Relaxed point defects in Sr3Al2O5Cu2Se2 (I4/mmm)

Each is one defect in a periodic cell, named by the atoms that it adds and removes. Nearby atoms may have rearranged, and its site needn't be the most stable one. Unless it was free, the lattice is the bulk crystal's, which may come from another functional.

Se in place of one Sr atom (Al18Cu18O45Se19Sr26, charge +1, atomic moments summing to 0.8 μB), loosely relaxed in r2SCAN:
126
Lattice="11.4686 0 0 0 11.4686 0 5.7343 5.7343 13.7523" pbc="T T T"
O 7.639 0.015 0.004
Sr 9.562 1.903 0.013
O 7.588 3.775 0.001
Sr 5.788 5.788 0.041
Sr 9.562 5.761 0.025
O 0.015 7.639 0.005
O 3.774 7.589 0.002
O 7.704 7.703 0.043
Sr 1.903 9.562 0.014
Sr 5.761 9.562 0.026
Sr 1.893 1.893 0.05
Sr 5.752 1.87 0.072
Sr 1.871 5.753 0.072
Al 3.839 3.839 1.769
Al 7.639 3.814 1.78
Al 11.465 3.819 1.773
Al 3.815 7.639 1.781
Al 7.667 7.667 1.808
Al 11.466 7.656 1.791
Al 3.819 11.465 1.773
Al 7.656 11.466 1.791
Al 11.467 11.467 1.778
O 3.828 1.926 2.035
O 1.926 3.827 2.035
O 9.548 3.816 2.046
O 3.817 9.549 2.047
O 7.638 1.903 2.085
O 11.476 1.918 2.068
O 5.737 3.826 2.084
O 3.826 5.737 2.084
O 7.648 5.735 2.059
O 11.471 5.723 2.068
O 1.902 7.637 2.085
O 5.735 7.647 2.058
O 9.574 7.646 2.102
O 7.646 9.574 2.102
O 11.474 9.566 2.063
O 1.918 11.475 2.068
O 5.723 11.471 2.069
O 9.565 11.474 2.064
Sr 1.921 1.922 3.706
Sr 5.726 1.919 3.718
Sr 9.557 1.916 3.705
Sr 1.918 5.726 3.718
Sr 5.734 5.734 3.714
Sr 9.553 5.717 3.705
Sr 1.914 9.556 3.705
Sr 5.716 9.552 3.705
Sr 9.558 9.557 3.712
Se 3.829 3.829 5.288
Se 7.666 3.796 5.324
Se 11.476 3.81 5.295
Se 7.62 7.623 5.276
Se 11.481 7.627 5.282
Se 3.794 7.666 5.324
Se 3.811 11.477 5.295
Se 7.625 11.481 5.282
Se 11.465 11.465 5.294
Cu 9.545 7.525 6.801
Cu 7.525 9.546 6.801
Cu 9.583 3.734 6.914
Cu 5.726 3.816 6.878
Cu 13.396 3.805 6.906
Cu 3.816 5.727 6.878
Cu 7.616 5.703 6.88
Cu 11.486 5.699 6.874
Cu 5.701 7.616 6.879
Cu 13.354 7.69 6.93
Cu 11.431 9.526 6.862
Cu 3.736 9.582 6.914
Cu 9.524 11.431 6.86
Cu 5.698 11.485 6.874
Cu 13.368 11.475 6.889
Cu 3.806 13.395 6.905
Cu 7.691 13.354 6.93
Cu 11.475 13.369 6.89
Se 9.439 9.439 8.292
Se 5.724 5.724 8.477
Se 9.56 5.681 8.454
Se 13.378 5.744 8.468
Se 5.683 9.558 8.451
Se 13.267 9.632 8.518
Se 9.635 13.262 8.522
Se 5.744 13.377 8.468
Se 13.374 13.369 8.461
Sr 7.622 7.622 10.025
Sr 11.462 7.631 9.982
Sr 15.276 7.654 10.041
Sr 7.63 11.461 9.983
Sr 7.654 15.278 10.042
Sr 15.235 11.498 10.064
Sr 11.5 15.236 10.065
Sr 15.296 15.297 10.054
Se 11.123 11.132 10.274
O 11.452 9.716 11.5
O 9.714 11.454 11.501
O 11.465 5.738 11.669
O 7.668 5.759 11.674
O 15.292 5.769 11.694
O 5.758 7.668 11.674
O 9.598 7.674 11.676
O 13.322 7.701 11.675
O 15.31 9.545 11.688
O 7.675 9.598 11.676
O 5.738 11.465 11.669
O 7.701 13.323 11.675
O 15.309 13.401 11.689
O 5.768 15.292 11.694
O 9.544 15.312 11.688
O 13.401 15.309 11.69
O 13.459 11.471 11.873
O 11.47 13.461 11.875
Al 9.572 5.732 11.972
Al 13.364 5.743 11.972
Al 5.75 5.75 11.967
Al 9.474 9.473 11.98
Al 5.731 9.573 11.972
Al 13.472 9.6 11.989
Al 5.743 13.365 11.973
Al 13.366 13.367 12.015
Al 9.598 13.474 11.99
O 9.558 5.745 13.747
O 5.751 5.752 13.747
O 5.745 9.558 13.747
O 9.619 9.619 13.723
Sr 15.297 15.298 13.731

Se in place of one Cu atom (Al18Cu17O45Se19Sr27, charge +1), relaxed in r2SCAN:
126
Lattice="11.4686 0 0 0 11.4686 0 5.7343 5.7343 13.7523" pbc="T T T"
O 0.012 0.004 0.008
O 0.011 3.819 0.008
O 0.005 7.647 0
Al 3.856 7.646 1.746
Al 3.839 3.82 1.769
Al 7.638 3.833 1.757
Al 11.481 3.836 1.777
Al 7.638 7.647 1.755
Al 11.474 7.647 1.765
Al 3.839 11.472 1.77
Al 7.638 11.459 1.757
Al 11.481 11.456 1.776
O 7.635 1.912 2.035
O 3.847 5.736 2.043
O 1.936 7.647 2.038
O 3.847 9.557 2.044
O 3.828 1.912 2.076
O 11.482 1.913 2.107
O 1.922 3.828 2.083
O 5.741 3.82 2.071
O 9.561 3.836 2.057
O 7.643 5.737 2.056
O 11.483 5.746 2.079
O 5.744 7.646 2.064
O 9.556 7.647 2.053
O 11.483 9.548 2.08
O 7.644 9.557 2.057
O 1.921 11.466 2.083
O 5.741 11.472 2.071
O 9.562 11.457 2.058
Sr 9.513 1.913 3.598
Sr 1.936 1.913 3.702
Sr 5.746 1.912 3.709
Sr 5.747 5.735 3.701
Sr 1.979 5.774 3.653
Sr 9.539 5.757 3.669
Sr 1.978 9.521 3.655
Sr 9.54 9.538 3.671
Sr 5.747 9.559 3.701
Se 3.843 3.827 5.285
Se 7.683 3.831 5.305
Se 11.579 4.1 5.306
Se 3.845 7.648 5.293
Se 7.652 7.649 5.287
Se 11.489 7.65 5.318
Se 11.578 11.192 5.323
Se 3.843 11.47 5.284
Se 7.684 11.466 5.307
Se 10.894 13.385 6.239
Cu 5.728 3.823 6.875
Cu 3.845 5.741 6.87
Cu 7.613 5.751 6.872
Cu 5.741 7.643 6.886
Cu 9.536 7.644 6.863
Cu 13.432 7.641 6.884
Cu 7.614 9.545 6.873
Cu 3.846 9.552 6.87
Cu 5.728 11.465 6.874
Cu 3.792 13.379 6.893
Cu 7.531 13.382 6.87
Cu 9.475 3.855 7.016
Cu 13.502 3.852 6.975
Cu 11.482 5.828 6.997
Cu 11.481 9.457 7.005
Cu 9.486 11.433 7.014
Cu 13.504 11.433 6.98
Se 5.735 5.731 8.463
Se 9.543 5.76 8.483
Se 13.408 5.757 8.501
Se 9.541 9.529 8.485
Se 13.411 9.527 8.503
Se 5.735 9.554 8.463
Se 5.711 13.377 8.471
Se 13.373 13.378 8.49
Se 9.435 13.379 8.599
Sr 11.482 11.471 10.048
Sr 15.295 11.478 10.046
Sr 11.482 15.287 10.047
Sr 15.295 15.28 10.045
Sr 7.629 7.645 10.06
Sr 11.48 7.645 10.07
Sr 15.311 7.644 10.057
Sr 7.61 11.455 10.072
Sr 7.61 15.304 10.073
O 7.644 5.739 11.689
O 11.471 5.734 11.68
O 15.299 5.735 11.692
O 5.735 7.645 11.696
O 9.557 7.645 11.671
O 13.387 7.645 11.686
O 7.644 9.552 11.689
O 11.471 9.557 11.68
O 15.299 9.556 11.692
O 5.732 11.465 11.698
O 9.554 11.463 11.671
O 13.384 11.466 11.679
O 7.64 13.38 11.693
O 11.47 13.38 11.669
O 15.301 13.38 11.698
O 5.732 15.295 11.698
O 9.555 15.296 11.67
O 13.384 15.294 11.677
Al 5.733 5.735 11.985
Al 9.559 5.737 11.97
Al 13.387 5.732 11.967
Al 5.733 9.557 11.985
Al 9.559 9.555 11.97
Al 13.387 9.559 11.967
Al 5.732 13.38 11.981
Al 9.559 13.38 11.954
Al 13.386 13.38 11.956
O 9.56 5.742 13.747
Sr 7.653 7.646 13.746
Sr 11.478 7.646 13.743
Sr 15.29 7.646 13.726
O 9.561 9.549 13.747
O 13.38 9.563 13.741
Sr 7.657 11.473 13.734
Sr 11.474 11.468 13.725
Sr 15.291 11.473 13.73
O 9.575 13.38 13.729
O 13.375 13.381 13.736
Sr 7.657 15.287 13.733
Sr 11.474 15.292 13.724
Sr 15.291 15.288 13.729
O 13.38 17.197 13.741

Se in place of one Al atom (Al17Cu18O45Se19Sr27, charge +1), relaxed in r2SCAN:
126
Lattice="11.4686 0 0 0 11.4686 0 5.7343 5.7343 13.7523" pbc="T T T"
O 11.468 11.468 0.165
Al 3.835 3.834 1.771
Al 7.635 3.834 1.77
Al 11.469 3.899 1.76
Al 3.835 7.635 1.77
Al 7.635 7.635 1.77
Al 11.469 7.568 1.759
Al 3.9 11.468 1.76
Al 7.569 11.468 1.76
Se 11.466 11.463 1.949
O 11.468 2.009 2.019
O 11.468 9.471 2.015
O 2.007 11.466 2.018
O 9.468 11.467 2.016
O 3.837 1.918 2.062
O 7.636 1.916 2.062
O 1.92 3.836 2.062
O 5.735 3.83 2.062
O 9.549 3.836 2.063
O 3.831 5.736 2.061
O 7.64 5.736 2.059
O 11.469 5.734 2.097
O 1.916 7.636 2.062
O 5.735 7.639 2.059
O 9.553 7.636 2.062
O 3.837 9.549 2.063
O 7.636 9.551 2.062
O 5.735 11.468 2.097
Sr 1.945 1.944 3.726
Sr 5.738 1.929 3.724
Sr 9.525 1.946 3.73
Sr 1.931 5.737 3.723
Sr 5.737 5.738 3.713
Sr 9.539 5.737 3.724
Sr 1.947 9.525 3.731
Sr 5.738 9.538 3.724
Sr 9.522 9.523 3.734
Se 3.83 3.831 5.299
Se 7.644 3.832 5.301
Se 11.472 3.826 5.289
Se 3.831 7.644 5.301
Se 7.643 7.642 5.305
Se 11.472 7.65 5.29
Se 3.825 11.472 5.289
Se 7.65 11.472 5.29
Se 11.472 11.472 5.292
Cu 5.735 3.823 6.887
Cu 9.561 3.821 6.876
Cu 13.381 3.822 6.877
Cu 3.823 5.735 6.886
Cu 7.64 5.734 6.89
Cu 11.467 5.736 6.876
Cu 5.735 7.639 6.889
Cu 9.561 7.64 6.878
Cu 13.381 7.641 6.877
Cu 3.822 9.56 6.877
Cu 7.641 9.561 6.877
Cu 11.466 9.56 6.881
Cu 5.736 11.466 6.876
Cu 9.56 11.466 6.882
Cu 13.381 11.466 6.882
Cu 3.822 13.381 6.876
Cu 7.642 13.381 6.877
Cu 11.466 13.382 6.883
Se 5.731 5.73 8.482
Se 9.55 5.729 8.465
Se 13.383 5.73 8.463
Se 5.73 9.548 8.464
Se 9.551 9.55 8.457
Se 13.379 9.55 8.457
Se 5.732 13.383 8.464
Se 9.551 13.379 8.458
Se 13.38 13.379 8.459
Sr 7.639 7.64 10.048
Sr 11.466 7.641 10.021
Sr 15.295 7.639 10.047
Sr 7.641 11.465 10.021
Sr 11.465 11.465 10.022
Sr 15.293 11.465 10.021
Sr 7.639 15.295 10.048
Sr 11.466 15.292 10.021
Sr 15.296 15.295 10.047
O 11.468 5.733 11.65
O 9.551 7.641 11.678
O 13.383 7.641 11.677
O 7.642 9.551 11.678
O 11.467 9.553 11.67
O 15.293 9.551 11.677
O 5.733 11.467 11.65
O 9.553 11.467 11.671
O 13.381 11.467 11.67
O 7.642 13.383 11.677
O 11.467 13.381 11.671
O 15.293 13.383 11.676
O 9.55 15.292 11.678
O 13.384 15.293 11.677
O 7.625 5.734 11.759
O 15.311 5.734 11.759
O 5.733 7.624 11.76
O 5.733 15.31 11.759
Al 5.733 5.734 11.993
Al 9.572 5.734 11.973
Al 13.363 5.733 11.972
Al 5.733 9.572 11.973
Al 9.561 9.561 11.957
Al 13.373 9.561 11.956
Al 5.733 13.363 11.971
Al 9.561 13.373 11.956
Al 13.373 13.373 11.956
O 9.612 5.733 13.744
O 13.326 5.733 13.744
Sr 7.687 7.687 13.746
Sr 11.468 7.669 13.719
Sr 15.25 7.688 13.743
O 5.734 9.612 13.744
O 9.56 9.559 13.74
O 13.377 9.558 13.739
Sr 7.669 11.467 13.719
Sr 11.468 11.468 13.74
Sr 15.267 11.467 13.717
O 5.733 13.325 13.743
O 9.558 13.377 13.739
O 13.379 13.378 13.739
Sr 7.689 15.249 13.742
Sr 15.248 15.248 13.739
Sr 11.468 15.267 13.717

Sr in place of one O atom (Al18Cu18O44Se18Sr28, charge +2), loosely relaxed in r2SCAN:
126
Lattice="11.4686 0 0 0 11.4686 0 5.7343 5.7343 13.7523" pbc="T T T"
Al 11.457 4.238 1.58
Al 11.469 11.035 1.576
Al 3.803 7.646 1.736
Al 7.67 7.642 1.737
Al 11.469 7.644 1.678
Al 3.881 3.791 1.761
Al 7.612 3.789 1.755
Al 3.88 11.497 1.753
Al 7.598 11.499 1.75
O 5.745 3.786 2
O 3.782 5.665 2.035
O 7.695 5.663 2.034
O 1.956 7.644 1.994
O 9.516 7.646 1.997
O 3.776 9.633 2.039
O 7.698 9.634 2.045
O 5.74 11.5 2.001
O 3.803 1.903 2.134
O 7.676 1.904 2.145
O 11.468 5.892 2.078
O 5.737 7.649 2.056
O 11.471 9.391 2.095
O 1.594 11.683 2.148
O 9.865 11.67 2.137
O 1.593 3.606 2.151
O 9.842 3.624 2.156
Sr 11.445 1.904 2.924
Sr 5.734 1.913 3.716
Sr 1.93 5.728 3.713
Sr 5.737 5.731 3.676
Sr 9.544 5.733 3.724
Sr 1.926 9.564 3.725
Sr 5.737 9.559 3.68
Sr 9.545 9.561 3.725
Sr 2.39 1.934 4.126
Sr 9.071 1.919 4.163
Se 11.471 3.816 5.327
Se 7.638 7.642 5.26
Se 11.474 7.648 5.27
Se 3.835 7.652 5.265
Se 11.467 11.487 5.324
Se 3.923 3.919 5.44
Se 3.919 11.373 5.434
Se 7.546 11.371 5.444
Se 7.538 3.932 5.466
Cu 9.569 7.645 6.848
Cu 9.561 3.862 6.916
Cu 13.385 3.855 6.911
Cu 11.471 5.764 6.885
Cu 5.734 7.645 6.872
Cu 13.375 7.645 6.855
Cu 11.468 9.539 6.885
Cu 9.555 11.423 6.911
Cu 13.379 11.427 6.904
Cu 11.466 13.384 6.907
Cu 3.828 5.842 6.975
Cu 7.64 5.854 6.986
Cu 7.641 9.446 6.977
Cu 3.829 9.458 6.976
Cu 3.882 13.38 6.96
Cu 7.575 13.377 6.974
Cu 5.718 3.836 7.098
Cu 5.726 11.444 7.084
Se 9.562 13.373 8.449
Se 13.369 13.372 8.448
Se 9.577 5.762 8.485
Se 13.364 5.755 8.483
Se 5.738 9.508 8.55
Se 9.572 9.525 8.486
Se 13.365 9.53 8.485
Se 5.733 5.779 8.553
Se 5.732 13.371 8.594
Sr 7.665 7.644 10.023
Sr 11.467 7.647 10.026
Sr 15.276 7.642 10.018
Sr 11.466 11.438 10.002
Sr 7.682 11.458 9.981
Sr 15.257 11.46 9.976
Sr 7.683 15.294 9.974
Sr 11.465 15.312 9.998
Sr 15.257 15.293 9.971
O 5.735 15.248 11.538
O 7.652 5.715 11.637
O 15.287 5.713 11.635
O 7.648 9.57 11.642
O 15.288 9.572 11.633
O 5.734 11.509 11.552
O 11.469 13.377 11.594
O 11.468 5.751 11.724
O 5.734 7.64 11.728
O 9.552 7.644 11.68
O 13.39 7.643 11.676
O 11.47 9.537 11.731
O 9.58 11.451 11.688
O 13.357 11.453 11.685
O 7.706 13.378 11.661
O 15.233 13.379 11.658
O 9.582 15.303 11.683
O 13.355 15.303 11.68
Al 5.736 5.682 11.859
Al 9.557 5.742 11.949
Al 13.381 5.741 11.944
Al 13.384 9.546 11.949
Al 5.733 9.601 11.862
Al 5.735 13.38 11.851
Al 9.611 13.377 11.913
Al 13.328 13.378 11.912
Al 9.556 9.545 11.953
Sr 15.221 11.542 13.549
Sr 7.722 15.215 13.549
Sr 15.218 15.216 13.547
Sr 7.631 7.646 13.624
Sr 15.307 7.639 13.606
O 5.725 9.763 13.629
Sr 7.716 11.54 13.555
O 5.733 13.385 13.649
O 5.735 16.974 13.626
O 9.478 5.774 13.743
O 13.459 5.775 13.739
Sr 11.471 7.645 13.651
O 9.477 9.511 13.749
O 13.467 9.509 13.743
Sr 11.472 11.457 13.705
O 9.625 13.381 13.708
O 13.316 13.382 13.708
Sr 11.471 15.298 13.7

Sr in place of one O atom (Al18Cu18O44Se18Sr28, charge +4), loosely relaxed in r2SCAN:
126
Lattice="11.4686 0 0 0 11.4686 0 5.7343 5.7343 13.7523" pbc="T T T"
Al 11.471 4.288 1.591
Al 11.474 11 1.592
Al 3.898 3.76 1.738
Al 7.561 3.759 1.737
Al 3.813 7.643 1.743
Al 7.656 7.644 1.743
Al 11.468 7.644 1.685
Al 3.892 11.53 1.74
Al 7.561 11.531 1.737
O 5.732 3.746 2.02
O 7.695 5.602 2.05
O 1.985 7.643 2.016
O 9.484 7.645 2.018
O 3.775 9.683 2.05
O 5.73 11.544 2.021
O 3.776 5.606 2.05
O 11.468 5.918 2.101
O 5.736 7.644 2.065
O 11.471 9.371 2.103
O 7.694 9.689 2.05
O 3.764 1.912 2.193
O 7.701 1.911 2.189
O 1.57 3.604 2.15
O 9.912 3.595 2.156
O 1.575 11.684 2.152
O 9.913 11.692 2.155
Sr 11.479 1.912 2.887
Sr 1.929 5.737 3.734
Sr 5.734 5.726 3.688
Sr 9.543 5.735 3.734
Sr 1.93 9.55 3.735
Sr 5.734 9.562 3.686
Sr 9.544 9.553 3.733
Sr 5.733 1.913 3.768
Sr 2.362 1.917 4.243
Sr 9.114 1.918 4.23
Se 11.471 3.793 5.313
Se 7.634 7.648 5.253
Se 11.472 7.648 5.271
Se 3.84 7.65 5.256
Se 11.471 11.496 5.312
Se 3.911 3.921 5.442
Se 7.559 3.918 5.438
Se 3.919 11.365 5.444
Se 7.552 11.366 5.44
Cu 9.561 7.644 6.84
Cu 13.382 7.643 6.844
Cu 9.571 3.847 6.923
Cu 13.369 3.847 6.925
Cu 11.468 5.773 6.877
Cu 5.738 7.643 6.863
Cu 11.468 9.519 6.88
Cu 9.568 11.437 6.919
Cu 13.371 11.437 6.922
Cu 11.466 13.378 6.938
Cu 7.635 5.849 6.962
Cu 3.832 5.851 6.965
Cu 3.834 9.44 6.968
Cu 7.635 9.441 6.964
Cu 3.886 13.379 6.973
Cu 7.582 13.377 6.967
Cu 5.739 3.842 7.067
Cu 5.738 11.442 7.073
Se 9.572 5.748 8.453
Se 13.364 5.744 8.455
Se 5.736 5.769 8.526
Se 5.736 9.516 8.529
Se 9.57 9.541 8.453
Se 13.365 9.541 8.456
Se 9.553 13.374 8.451
Se 13.379 13.374 8.452
Se 5.736 13.379 8.553
Sr 7.658 7.642 9.991
Sr 11.468 7.643 9.989
Sr 15.277 7.642 9.993
Sr 11.467 11.447 9.992
Sr 7.671 11.461 9.981
Sr 15.264 11.46 9.981
Sr 7.672 15.296 9.98
Sr 11.467 15.31 9.992
Sr 15.264 15.296 9.98
O 7.65 5.722 11.639
O 15.286 5.721 11.642
O 9.55 7.644 11.647
O 13.383 7.644 11.647
O 7.649 9.566 11.64
O 15.285 9.566 11.641
O 5.732 11.496 11.59
O 11.468 13.379 11.601
O 5.733 15.26 11.59
O 11.466 5.75 11.702
O 5.733 7.644 11.703
O 11.467 9.539 11.701
O 9.578 11.452 11.69
O 13.357 11.452 11.69
O 7.696 13.379 11.665
O 15.239 13.379 11.665
O 9.578 15.305 11.691
O 13.357 15.305 11.691
Al 5.734 5.699 11.874
Al 9.558 5.742 11.934
Al 13.377 5.743 11.933
Al 9.558 9.547 11.933
Al 13.376 9.546 11.933
Al 5.733 9.589 11.874
Al 5.733 13.378 11.88
Al 9.607 13.378 11.916
Al 13.329 13.379 11.917
Sr 7.661 7.645 13.551
Sr 11.466 7.644 13.589
Sr 15.275 7.644 13.558
Sr 7.732 11.535 13.551
Sr 15.204 11.534 13.551
Sr 7.732 15.221 13.552
Sr 15.205 15.225 13.553
O 9.492 5.809 13.734
O 13.441 5.809 13.733
O 9.493 9.481 13.733
O 13.442 9.48 13.733
O 5.735 9.665 13.661
Sr 11.467 11.457 13.681
O 5.733 13.378 13.668
O 9.624 13.378 13.718
O 13.313 13.379 13.718
Sr 11.466 15.302 13.684
O 5.738 17.092 13.662

Sr in place of one O atom (Al18Cu18O44Se18Sr28, charge +3, atomic moments summing to 0.4 μB), loosely relaxed in r2SCAN:
126
Lattice="11.4686 0 0 0 11.4686 0 5.7343 5.7343 13.7523" pbc="T T T"
Al 11.457 4.257 1.582
Al 11.466 11.024 1.583
Al 3.903 3.774 1.749
Al 3.812 7.642 1.744
Al 7.661 7.641 1.744
Al 11.469 7.644 1.679
Al 3.897 11.515 1.749
Al 7.593 11.514 1.75
Al 7.608 3.774 1.751
O 5.749 3.757 2.03
O 1.977 7.641 2.009
O 9.496 7.646 2.01
O 5.741 11.531 2.031
O 3.788 5.625 2.055
O 7.688 5.634 2.052
O 11.467 5.904 2.088
O 5.735 7.644 2.07
O 11.473 9.381 2.096
O 3.784 9.664 2.054
O 7.687 9.659 2.055
O 3.781 1.911 2.182
O 7.7 1.906 2.19
O 1.588 3.637 2.179
O 9.841 3.655 2.172
O 9.858 11.636 2.166
O 1.592 11.653 2.178
Sr 11.445 1.908 2.873
Sr 1.918 5.729 3.722
Sr 5.739 5.732 3.691
Sr 9.55 5.736 3.729
Sr 1.92 9.56 3.726
Sr 5.737 9.556 3.69
Sr 9.55 9.556 3.727
Sr 5.739 1.911 3.769
Sr 2.343 1.915 4.202
Sr 9.113 1.914 4.235
Se 11.467 3.811 5.326
Se 3.832 7.647 5.258
Se 7.641 7.647 5.258
Se 11.474 7.648 5.274
Se 11.467 11.486 5.327
Se 3.903 3.915 5.417
Se 7.559 3.918 5.43
Se 3.904 11.379 5.416
Se 7.556 11.372 5.427
Cu 9.569 7.645 6.846
Cu 9.567 3.856 6.921
Cu 13.373 3.851 6.915
Cu 11.47 5.766 6.878
Cu 5.734 7.644 6.86
Cu 13.377 7.643 6.851
Cu 11.468 9.532 6.879
Cu 9.564 11.43 6.917
Cu 13.372 11.434 6.913
Cu 3.872 13.38 6.943
Cu 11.465 13.383 6.918
Cu 5.726 3.842 7.048
Cu 3.828 5.843 6.958
Cu 7.643 5.85 6.963
Cu 7.64 9.445 6.964
Cu 3.827 9.452 6.957
Cu 5.725 11.443 7.049
Cu 7.584 13.378 6.957
Se 9.555 13.375 8.444
Se 13.375 13.375 8.443
Se 5.736 5.771 8.516
Se 9.575 5.755 8.465
Se 13.366 5.751 8.462
Se 5.733 9.516 8.516
Se 9.571 9.532 8.465
Se 13.364 9.534 8.463
Se 5.729 13.378 8.529
Sr 7.654 7.643 10.021
Sr 11.469 7.645 10.009
Sr 15.284 7.642 10.016
Sr 11.468 11.442 10.002
Sr 7.679 11.466 9.976
Sr 15.257 11.467 9.974
Sr 7.681 15.29 9.974
Sr 11.467 15.313 10.001
Sr 15.257 15.29 9.973
O 5.733 11.516 11.535
O 5.735 15.241 11.531
O 7.65 5.712 11.633
O 15.289 5.711 11.631
O 7.647 9.576 11.636
O 15.29 9.576 11.626
O 11.469 13.378 11.599
O 11.469 5.752 11.715
O 5.734 7.643 11.72
O 9.555 7.645 11.654
O 13.386 7.644 11.652
O 11.471 9.537 11.716
O 9.581 11.449 11.69
O 13.356 11.451 11.688
O 7.704 13.379 11.659
O 15.233 13.38 11.657
O 9.582 15.306 11.69
O 13.355 15.306 11.687
Al 5.736 5.678 11.865
Al 13.384 5.748 11.947
Al 9.554 5.75 11.95
Al 9.554 9.539 11.95
Al 13.387 9.54 11.947
Al 5.733 9.609 11.864
Al 5.735 13.38 11.861
Al 9.611 13.377 11.921
Al 13.327 13.378 11.918
Sr 7.6 7.646 13.633
Sr 11.476 7.645 13.621
Sr 15.337 7.64 13.615
O 5.726 9.798 13.629
Sr 7.72 11.534 13.559
Sr 15.218 11.539 13.552
Sr 7.724 15.22 13.557
Sr 15.215 15.22 13.554
O 5.734 16.952 13.629
O 9.49 5.795 13.746
O 13.449 5.792 13.744
O 9.491 9.495 13.747
O 13.456 9.494 13.744
Sr 11.474 11.452 13.696
O 5.735 13.381 13.655
O 9.629 13.377 13.719
O 13.31 13.379 13.718
Sr 11.471 15.303 13.695

Sr in place of one O atom (Al18Cu18O44Se18Sr28, charge -1, atomic moments summing to 0.6 μB), loosely relaxed in r2SCAN:
126
Lattice="11.4686 0 0 0 11.4686 0 5.7343 5.7343 13.7523" pbc="T T T"
O 11.468 3.905 0.09
O 11.466 11.379 0.088
Al 3.84 3.818 1.727
Al 7.635 3.818 1.728
Al 3.859 7.644 1.733
Al 7.615 7.644 1.733
Al 11.465 7.645 1.698
Al 3.84 11.469 1.728
Al 7.634 11.468 1.728
Sr 11.472 1.908 1.916
O 1.942 3.813 1.915
O 9.531 3.812 1.92
Al 11.471 4.32 1.853
Al 11.471 10.966 1.853
O 1.941 11.474 1.913
O 9.533 11.474 1.921
O 3.863 5.713 2.03
O 7.613 5.714 2.03
O 2.011 7.644 1.996
O 9.463 7.645 1.998
O 3.863 9.575 2.03
O 7.613 9.575 2.031
O 3.835 1.909 2.065
O 7.64 1.909 2.064
O 5.738 3.792 2.083
O 11.471 5.982 2.146
O 5.737 7.644 2.08
O 5.738 11.496 2.083
O 11.472 9.305 2.156
Sr 5.738 1.91 3.742
Sr 5.737 5.702 3.712
Sr 2.001 5.784 3.744
Sr 9.473 5.783 3.748
Sr 2.002 9.506 3.747
Sr 9.473 9.507 3.75
Sr 5.738 9.587 3.711
Sr 2.246 1.913 4.019
Sr 9.229 1.91 4.019
Se 11.473 3.714 4.303
Se 11.474 11.576 4.307
Se 3.855 7.647 5.329
Se 7.616 7.646 5.33
Se 11.471 7.643 5.343
Se 3.806 11.408 5.449
Se 3.803 3.884 5.453
Se 7.67 3.881 5.456
Se 7.669 11.408 5.457
Cu 11.459 5.836 6.933
Cu 5.735 7.644 6.937
Cu 9.542 7.643 6.943
Cu 13.393 7.648 6.942
Cu 11.455 9.454 6.929
Cu 3.839 13.379 6.939
Cu 7.637 13.379 6.943
Cu 5.735 3.819 6.951
Cu 3.801 5.785 6.974
Cu 7.669 5.782 6.975
Cu 3.8 9.51 6.976
Cu 7.668 9.509 6.976
Cu 5.734 11.469 6.952
Cu 11.446 13.383 7.008
Cu 10.125 3.861 7.101
Cu 12.763 3.857 7.108
Cu 10.131 11.433 7.109
Cu 12.756 11.438 7.113
Se 5.735 5.747 8.524
Se 5.735 9.542 8.524
Se 5.735 13.379 8.538
Se 9.496 5.783 8.595
Se 13.437 5.781 8.584
Se 9.495 9.504 8.597
Se 13.438 9.511 8.587
Se 9.438 13.379 8.605
Se 13.492 13.381 8.579
Sr 11.468 11.481 9.944
Sr 11.468 15.276 9.941
Sr 11.47 7.645 9.994
Sr 7.63 11.454 10.036
Sr 15.304 11.456 10.03
Sr 7.631 15.302 10.034
Sr 15.303 15.301 10.03
Sr 7.606 7.643 10.064
Sr 15.328 7.644 10.061
O 11.47 5.721 11.601
O 11.47 9.566 11.602
O 11.47 13.378 11.612
O 7.648 5.737 11.742
O 15.29 5.736 11.737
O 9.57 7.644 11.679
O 13.369 7.644 11.678
O 7.646 9.551 11.741
O 15.291 9.553 11.737
O 5.734 11.46 11.702
O 9.557 11.464 11.674
O 13.38 11.465 11.673
O 7.648 13.378 11.704
O 15.288 13.379 11.697
O 5.734 15.297 11.699
O 9.558 15.291 11.675
O 13.38 15.29 11.672
O 5.733 7.642 11.834
Al 9.609 5.711 11.907
Al 13.331 5.711 11.906
Al 9.608 9.575 11.907
Al 13.332 9.576 11.907
Al 5.734 13.379 11.949
Al 9.591 13.378 11.9
Al 13.347 13.378 11.9
Al 5.734 5.708 12.047
Al 5.734 9.58 12.049
Sr 7.863 7.642 13.528
Sr 15.079 7.643 13.528
O 9.651 5.743 13.697
O 13.294 5.74 13.697
Sr 11.471 7.644 13.726
O 9.651 9.545 13.697
O 13.293 9.547 13.697
Sr 7.741 11.498 13.659
Sr 11.47 11.468 13.707
Sr 15.199 11.498 13.657
O 5.731 13.382 13.71
O 9.627 13.378 13.699
O 13.316 13.379 13.699
Sr 7.742 15.258 13.658
Sr 11.47 15.288 13.707
Sr 15.199 15.258 13.656
